Relaxed crystal structures

SiP2H2 (Fdd2), relaxed in r2SCAN:
{"group": "Fdd2", "cell": {"a": 8.216, "b": 8.286, "c": 9.576}, "sites": [["Si", "8a", 0, 0, 0], ["P", "16b", 0.2417, 0.0279, 0.1126], ["H", "16b", 0.204, -0.0824, 0.2218]]}

Si7H10 (R3), relaxed in r2SCAN:
{"group": "R3", "cell": {"a": 12.455, "c": 6.742}, "sites": [["Si", "3a", 0, 0, 0], ["H", "3a", 0, 0, -0.2217], ["Si", "9b", 0.165, 0.1989, 0.0779], ["H", "9b", 0.135, 0.252, 0.253], ["Si", "9b", 0.3551, 0.2043, 0.1221], ["H", "9b", 0.437, 0.2806, -0.0436], ["H", "9b", 0.339, 0.0781, 0.0997]]}

Si4P3H7 (P31m), relaxed in r2SCAN:
{"group": "P31m", "cell": {"a": 6.09, "c": 9.829}, "sites": [["P", "3c", 0.6668, 0, 0], ["Si", "3c", 0.3334, 0, 0.099], ["H", "3c", 0.3343, 0, 0.2505], ["Si", "1a", 0, 0, 0.6098], ["H", "1a", 0, 0, 0.4587], ["H", "3c", 0.2301, 0, 0.6587]]}

Si4P3H7 (P31m), relaxed in r2SCAN:
{"group": "P31m", "cell": {"a": 6.09, "c": 9.444}, "sites": [["P", "1a", 0, 0, 0], ["P", "2b", "1/3", "2/3", -0.0091], ["Si", "3c", 0.3374, 0, 0.0968], ["H", "3c", 0.3461, 0, 0.2544], ["Si", "1a", 0, 0, 0.6039], ["H", "1a", 0, 0, 0.4464], ["H", "3c", 0.2304, 0, 0.6542]]}
